Relaxed structures: Ag3Sn with Au on 4 of 18 Ag sites

The cell and atoms relaxed within their starting symmetry. The learned potential PET-MAD chose the sites of any additives.

The crystal (Ag14Au4Sn6), relaxed in r2SCAN:
24
Lattice="7.1295 -0.0277 0.0453 3.249 6.9236 -0.0094 0.6296 1.5369 9.1452" pbc="T T T"
Ag 4.577 5.037 0.296
Au 2.284 3.144 0.508
Sn 6.526 2.831 1.077
Ag 4.178 0.981 1.275
Ag 1.335 0.661 1.816
Sn 9.369 5.724 2.039
Ag 6.449 5.424 2.535
Ag 4.166 3.568 2.762
Ag 8.447 3.227 3.368
Au 6.159 1.356 3.605
Sn 3.282 1.063 4.141
Ag 4.173 6.139 4.278
Ag 8.44 5.762 4.861
Sn 6.076 3.92 5.087
Au 3.208 3.633 5.578
Ag 0.913 1.766 5.818
Ag 5.239 1.388 6.431
Au 6.161 6.476 6.63
Sn 3.289 6.131 7.131
Ag 8.041 4.303 7.365
Ag 5.233 3.961 7.936
Sn 2.888 2.151 8.099
Ag 7.102 1.822 8.665
Ag 8.063 6.879 8.894
